Relaxed structures: In0.4375Ga0.5625As/Al0.25Ga0.75As0.1875P0.5625Sb0.25 on GaAs(001)

Each layer is strained to the substrate's lattice, and an alloy is one quasirandom cell.

Bulk Al0.25Ga0.75As0.1875P0.5625Sb0.25, strained in its (001) plane (4 Al, 3 As, 12 Ga, 9 P and 4 Sb atoms), relaxed in r2SCAN+rVV10:
32
Lattice="7.9917 0 0 0 7.9917 0 0 0 11.2877" pbc="T T T"
Ga 7.848 0.063 0.639
Ga 4.145 7.985 0.613
Ga 7.961 3.936 0.742
Ga 4.04 3.996 0.713
Sb 2.003 0.016 2.081
P 5.994 0.031 2.06
P 2 3.952 2.065
P 5.998 3.972 2.07
Ga 6.047 5.998 3.303
Ga 5.951 2.004 3.432
Ga 1.89 5.841 3.481
Al 2.056 2.135 3.615
P 4.075 2.031 4.905
As 7.928 2.017 4.895
Sb 4.04 5.977 4.905
As 7.892 5.969 4.886
Ga 4.133 0.145 6.34
Al 7.81 3.993 6.329
Ga 7.857 7.989 6.307
Ga 4.164 3.864 6.38
Sb 1.996 0.04 7.802
P 5.997 0.029 7.798
Sb 1.993 3.96 7.795
P 6 3.966 7.826
Ga 5.951 5.979 9.121
Al 6.004 2.011 9.185
Ga 2.069 5.993 9.367
Al 1.99 2.003 9.477
P 4.072 2.015 10.623
P 7.915 2.023 10.62
P 4.077 5.975 10.617
As 7.938 5.977 10.613

A superlattice of the two layers (5 Al, 29 As, 33 Ga, 10 In, 13 P and 6 Sb atoms), relaxed in r2SCAN:
96
Lattice="7.9917 0 0 0 7.9917 0 0 0 35.0083" pbc="T T T"
In 7.979 7.981 0.722
Ga 4.004 0.125 0.803
Ga 4.05 3.886 0.813
In 7.926 4.004 0.789
As 2.089 4.051 2.232
As 5.92 0.034 2.334
As 2.068 7.947 2.268
As 5.89 3.965 2.381
Ga 2.061 5.979 3.711
Ga 5.937 5.998 3.736
In 2.007 2.021 3.829
Ga 5.955 1.996 3.808
As 0.005 5.917 5.078
As 3.996 6 5.224
As 7.867 2.083 5.282
As 4.096 1.99 5.363
Ga 4.023 4.036 6.694
Ga 7.943 4.058 6.689
In 7.959 7.934 6.727
Ga 4.036 7.951 6.708
As 2 4.007 8.049
As 5.969 4.109 8.173
As 2.116 7.99 8.155
As 5.88 7.888 8.277
In 2.081 2.029 9.743
In 2.067 5.971 9.749
In 5.934 2.029 9.755
Ga 5.929 5.971 9.75
As 7.89 5.995 11.147
As 0.016 1.989 11.271
As 4.103 5.973 11.381
As 4.004 2.008 11.512
In 7.974 4.035 12.821
In 7.947 7.944 12.843
Ga 4.03 4.035 12.876
Ga 4.046 7.943 12.865
As 2.086 4.114 14.325
As 2.089 7.858 14.311
As 5.919 3.998 14.398
As 5.906 7.978 14.458
In 2.04 1.985 15.793
Ga 5.942 2.029 15.829
Ga 5.972 5.949 15.85
Ga 2.035 5.99 15.868
As 7.897 2.021 17.261
As 4.018 5.957 17.317
As 7.984 5.962 17.261
As 4.082 2.016 17.381
Ga 7.867 0.015 18.622
Ga 7.983 3.968 18.743
Ga 4.129 7.965 18.697
Ga 4.001 4.002 18.81
Sb 1.979 0.02 20.134
P 6.021 0.01 20.081
P 1.973 3.956 20.138
P 6.014 3.986 20.093
Ga 6.059 5.996 21.354
Ga 5.974 2.002 21.453
Ga 1.879 5.85 21.543
Al 2.041 2.133 21.67
P 4.083 2.032 22.932
Sb 4.041 5.982 22.948
As 7.924 2.017 22.951
As 7.89 5.971 22.951
Ga 7.855 0 24.363
Ga 4.133 0.153 24.382
Ga 4.165 3.865 24.419
Al 7.811 3.992 24.381
P 5.995 0.031 25.845
Sb 1.993 3.959 25.846
Sb 1.996 0.043 25.854
P 6.001 3.965 25.869
Al 6.008 2.012 27.228
Ga 5.952 5.98 27.164
Ga 2.062 5.994 27.422
Al 1.982 2.004 27.531
P 4.077 2.017 28.652
P 7.906 2.023 28.683
P 4.083 5.976 28.654
As 7.927 5.982 28.679
Ga 4.155 0 29.927
Ga 7.835 0.069 30.007
Ga 4.048 3.992 30.028
Ga 7.944 3.935 30.099
Sb 2.028 0.021 31.396
P 5.964 0.04 31.426
P 2.027 3.945 31.368
P 5.965 3.967 31.435
Ga 6.016 6 32.666
Ga 5.904 2.007 32.833
Ga 1.952 5.833 32.769
Al 2.094 2.141 32.923
As 7.975 2.029 34.142
As 7.947 5.96 34.111
Sb 4.025 5.984 34.315
P 4.018 2.025 34.356
